Relaxed structures: P-3m1 Ti2O(01-11) on I-42d CuGaTe2(103)

4 cells of Ti2O(01-11) on 1 of CuGaTe2(103), with [2-1-10] along [010]; the film is strained by +1.8% and −0.8% in the plane and +0.0% along its normal. The learned potential PET-MAD placed the film on the substrate, for up to three pairs of terminations. DFT then relaxed up to 6 Å on each side of the interface, with the rest of the substrate held and the rest of the film rigid, and the same atoms of each slab alone.

The interface (14 Cu, 14 Ga, 24 O, 28 Te and 48 Ti atoms), relaxed in r2SCAN+rVV10:
128
Lattice="6.003 0 0 -3.0015 10.8125 0 0 0 50.4" pbc="T T F"
Te -1.651 6.221 7.407
Te 4.419 2.009 8.244
Ga -0.498 4.366 8.545
Te 1.428 8.632 9.153
Ga 5.609 0.08 9.469
Cu 3.094 6.653 9.593
Te 1.583 4.574 10.119
Cu 3.085 2.483 10.422
Te 1.605 0.454 11.049
Ga 0.019 9.018 11.338
Te -1.593 7 11.781
Ga 0.019 4.947 12.206
Te 4.501 2.816 12.558
Cu 0 0.785 13.029
Te 1.57 9.519 13.444
Cu 3.002 7.441 13.86
Te 1.501 5.42 14.313
Ga 3.002 3.285 14.69
Te 1.432 1.206 15.106
Ga 0 9.941 15.521
Te -1.501 7.805 15.898
Cu 0 5.784 16.352
Te 4.571 3.706 16.767
Cu 0 1.628 17.183
Te 1.501 10.42 17.637
Ga 3.002 8.284 18.014
Te 1.432 6.206 18.429
Ga 3.002 4.128 18.844
Te 1.501 1.992 19.222
Cu 0 10.784 19.675
Te -1.432 8.705 20.091
Cu 0 6.627 20.506
Te 4.502 4.606 20.96
Ga 0 2.471 21.337
Te 4.433 0.393 21.752
Ga 3.002 9.127 22.168
Te 1.501 6.991 22.545
Cu 3.002 4.97 22.998
Te 1.57 2.892 23.414
Cu 3.002 0.814 23.829
Te -1.501 9.606 24.283
Ga 0 7.47 24.66
Te 4.377 5.467 25.079
Ga -0.104 3.365 25.36
Te 4.631 1.096 25.718
Cu 3.082 9.911 26.468
Te 1.375 8.023 26.945
Cu 2.979 6.065 27.129
Te 1.593 3.872 27.275
Ga 2.839 1.547 27.517
Te -1.5 10.46 28.548
Cu 0.176 4.408 29.287
Ga 1.158 6.736 29.427
Te -1.788 6.847 29.368
Cu 1.027 2.061 29.642
Te 4.314 2.425 29.555
Ti 1.422 0.394 31.481
Ti 4.405 0.425 31.545
Ti -0.151 5.814 31.509
Ti 2.823 5.846 31.517
O -0.082 9.833 31.613
O 2.864 9.819 31.604
Ti 2.82 2.899 31.784
Ti -0.121 2.997 31.804
O 4.312 4.437 31.821
Ti -1.6 8.369 31.826
O 1.416 4.429 31.865
Ti 1.386 8.357 31.88
Ti 2.89 10.093 33.75
Ti 1.356 4.729 33.836
Ti 4.364 4.72 33.818
Ti -0.121 10.086 33.754
O -0.131 3.174 33.901
O 2.87 3.165 33.895
O -1.62 8.577 33.883
O 1.386 8.584 33.914
Ti 1.376 1.643 34.046
Ti 4.385 1.652 34.042
Ti -0.123 7.062 34.059
Ti 2.891 7.069 34.067
Ti -0.129 3.491 36.025
Ti 2.874 3.495 36.024
Ti -1.623 8.916 36.004
Ti 1.379 8.915 36.003
O 1.38 1.984 36.153
O 4.378 1.98 36.154
O -0.12 7.397 36.161
O 2.885 7.395 36.165
Ti -0.118 0.463 36.319
Ti 2.883 0.463 36.319
Ti -1.619 5.869 36.319
Ti 1.382 5.869 36.319
Ti 1.382 2.34 38.271
Ti 4.384 2.34 38.271
Ti -0.118 7.746 38.271
Ti 2.883 7.746 38.271
O -0.119 0.808 38.423
O 2.883 0.808 38.423
O -1.619 6.214 38.423
O 1.382 6.214 38.423
Ti -0.119 4.689 38.563
Ti 2.883 4.689 38.563
Ti -1.619 10.095 38.563
Ti 1.382 10.095 38.563
Ti -0.123 1.146 40.507
Ti 2.879 1.146 40.507
Ti -1.624 6.552 40.507
Ti 1.378 6.552 40.507
O -0.121 5.054 40.641
O 2.881 5.054 40.641
O -1.621 10.461 40.641
O 1.38 10.461 40.641
Ti 1.382 3.541 40.816
Ti 4.383 3.541 40.816
Ti -0.119 8.947 40.816
Ti 2.883 8.947 40.816
Ti -0.123 5.232 42.693
Ti 2.878 5.232 42.693
Ti -1.624 10.638 42.693
Ti 1.378 10.638 42.693
Ti -0.115 2.334 42.953
Ti 2.886 2.334 42.953
O 1.384 3.727 43.034
O 4.386 3.727 43.034
Ti -1.616 7.74 42.953
Ti 1.386 7.74 42.953
O -0.117 9.134 43.034
O 2.885 9.134 43.034

The strained slab of P-3m1 Ti2O(01-11) alone (24 O and 48 Ti atoms), relaxed in r2SCAN+rVV10:
72
Lattice="6.003 0 0 -3.0015 10.8125 0 0 0 25.6" pbc="T T F"
O 1.381 4.462 7.026
O 4.382 4.462 7.027
O -0.12 9.868 7.026
O 2.881 9.868 7.027
Ti 1.379 0.482 7.114
Ti 4.381 0.482 7.115
Ti -0.122 5.888 7.114
Ti 2.88 5.888 7.115
Ti -0.123 3.011 7.395
Ti 2.878 3.011 7.395
Ti -1.624 8.418 7.395
Ti 1.377 8.418 7.395
Ti 1.375 4.665 9.257
Ti 4.376 4.665 9.257
Ti -0.126 10.071 9.257
Ti 2.876 10.071 9.257
O -0.122 3.168 9.443
O 2.88 3.168 9.443
O -1.623 8.574 9.443
O 1.379 8.574 9.443
Ti 1.386 1.64 9.582
Ti 4.387 1.639 9.582
Ti -0.115 7.046 9.582
Ti 2.886 7.046 9.582
Ti -0.124 3.511 11.519
Ti 2.877 3.512 11.519
Ti -1.625 8.918 11.519
Ti 1.377 8.918 11.519
O 1.38 1.986 11.674
O 4.381 1.986 11.674
O -0.121 7.392 11.674
O 2.881 7.392 11.674
Ti -0.121 0.461 11.823
Ti 2.88 0.461 11.823
Ti -1.622 5.867 11.823
Ti 1.38 5.867 11.823
Ti 1.38 2.337 13.775
Ti 4.381 2.337 13.775
Ti -0.121 7.743 13.775
Ti 2.881 7.743 13.775
O -0.121 0.805 13.927
O 2.88 0.805 13.927
O -1.622 6.211 13.927
O 1.38 6.211 13.927
Ti -0.121 4.686 14.067
Ti 2.88 4.686 14.067
Ti -1.622 10.092 14.067
Ti 1.38 10.092 14.067
Ti -0.125 1.143 16.011
Ti 2.876 1.143 16.011
Ti -1.626 6.549 16.011
Ti 1.375 6.549 16.011
O -0.123 5.052 16.145
O 2.878 5.052 16.145
O -1.624 10.458 16.145
O 1.377 10.458 16.145
Ti 1.379 3.538 16.32
Ti 4.381 3.538 16.32
Ti -0.121 8.944 16.32
Ti 2.88 8.944 16.32
Ti -0.126 5.229 18.197
Ti 2.876 5.229 18.197
Ti -1.626 10.636 18.197
Ti 1.375 10.636 18.197
Ti -0.118 2.331 18.457
Ti 2.884 2.331 18.457
O 1.382 3.725 18.538
O 4.383 3.725 18.538
Ti -1.618 7.737 18.457
Ti 1.383 7.737 18.457
O -0.119 9.131 18.538
O 2.882 9.131 18.538

The interface (14 Cu, 14 Ga, 24 O, 28 Te and 48 Ti atoms), relaxed in r2SCAN+rVV10:
128
Lattice="6.003 0 0 -3.0015 10.8125 0 0 0 50.4" pbc="T T F"
Te 1.122 4.409 7.394
Cu 2.823 5.943 8.141
Te 1.323 0.421 8.177
Cu 2.476 2.634 8.608
Ga -0.434 9.448 9.394
Te -1.478 7.041 9.488
Ga 0.08 4.872 9.713
Te 4.49 2.782 10.138
Cu 0.183 0.795 10.46
Te 1.598 9.581 11.016
Cu 2.935 7.433 11.475
Te 1.489 5.373 11.896
Ga 3.028 3.264 12.262
Te 1.432 1.206 12.687
Ga 0 9.941 13.103
Te -1.501 7.805 13.48
Cu 0 5.784 13.933
Te 4.571 3.706 14.349
Cu 0 1.628 14.764
Te 1.501 10.42 15.218
Ga 3.002 8.284 15.595
Te 1.432 6.206 16.011
Ga 3.002 4.128 16.426
Te 1.501 1.992 16.803
Cu 0 10.784 17.257
Te -1.432 8.705 17.672
Cu 0 6.627 18.087
Te 4.502 4.606 18.541
Ga 0 2.471 18.918
Te 4.433 0.393 19.334
Ga 3.002 9.127 19.749
Te 1.501 6.991 20.126
Cu 3.002 4.97 20.58
Te 1.57 2.892 20.995
Cu 3.002 0.814 21.411
Te -1.501 9.606 21.864
Ga 0 7.47 22.241
Te 4.433 5.392 22.657
Ga 0 3.314 23.072
Te 4.502 1.178 23.449
Cu 3.002 9.97 23.903
Te 1.57 7.891 24.318
Cu 3.06 5.871 24.741
Te 1.592 3.832 25.098
Ga 2.93 1.618 25.48
Te -1.524 10.304 25.927
Ga 0.109 8.277 26.598
Cu -0.059 4.277 26.913
Te -1.586 6.264 26.948
Te 4.677 2.117 27.346
Cu 2.843 10.733 27.837
Te 1.63 8.699 28.686
Te 1.236 4.865 29.246
Ga 3.323 2.969 29.354
Te 1.603 0.485 29.638
Ga 4.243 5.627 29.553
Ti 1.58 7.087 31.165
Ti 0.018 1.626 31.574
Ti 3.112 1.65 31.648
Ti 3.03 4.443 31.555
Ti -1.425 7.091 31.648
O 3.06 8.476 31.638
Ti -0.007 4.6 31.733
O 0.047 8.458 31.66
O 1.502 3.031 31.838
O 4.628 3.051 31.849
Ti 1.549 9.943 31.777
Ti -1.449 9.895 31.923
Ti 3.047 8.154 33.745
Ti 1.573 2.744 33.823
Ti 4.571 2.763 33.849
Ti 0.081 8.148 33.753
O 0.072 4.298 33.859
O 3.056 4.296 33.855
Ti 1.574 5.815 33.935
O -1.444 9.686 33.928
O 1.56 9.673 33.852
Ti -1.473 5.771 34.04
Ti 0.037 0.4 34.063
Ti 3.071 0.393 34.072
Ti 0.073 3.969 36.007
Ti 3.066 3.962 36.017
Ti -1.437 9.346 35.999
Ti 1.566 9.36 35.994
O -1.438 5.477 36.15
O 1.561 5.475 36.109
O 0.067 0.06 36.157
O 3.057 0.058 36.16
Ti 1.561 1.585 36.304
Ti 4.562 1.585 36.304
Ti 0.06 6.991 36.304
Ti 3.062 6.991 36.304
Ti 1.561 5.114 38.256
Ti 4.562 5.114 38.256
Ti 0.06 10.521 38.256
Ti 3.062 10.521 38.256
O 1.561 1.24 38.408
O 4.562 1.24 38.408
O 0.06 6.646 38.408
O 3.062 6.646 38.408
Ti 0.06 2.765 38.548
Ti 3.062 2.765 38.548
Ti -1.441 8.172 38.548
Ti 1.561 8.172 38.548
Ti 1.556 0.902 40.492
Ti 4.558 0.902 40.492
Ti 0.056 6.309 40.492
Ti 3.057 6.309 40.492
O 0.058 2.4 40.626
O 3.059 2.4 40.626
O -1.443 7.806 40.626
O 1.559 7.806 40.626
Ti 1.561 3.913 40.801
Ti 4.562 3.913 40.801
Ti 0.06 9.32 40.801
Ti 3.061 9.32 40.801
Ti 0.056 2.222 42.678
Ti 3.057 2.222 42.678
Ti -1.445 7.628 42.678
Ti 1.556 7.628 42.678
Ti 0.063 5.12 42.938
Ti 3.065 5.12 42.938
Ti -1.437 10.527 42.938
Ti 1.564 10.527 42.938
O 1.563 3.727 43.019
O 4.564 3.727 43.019
O 0.062 9.133 43.019
O 3.064 9.133 43.019
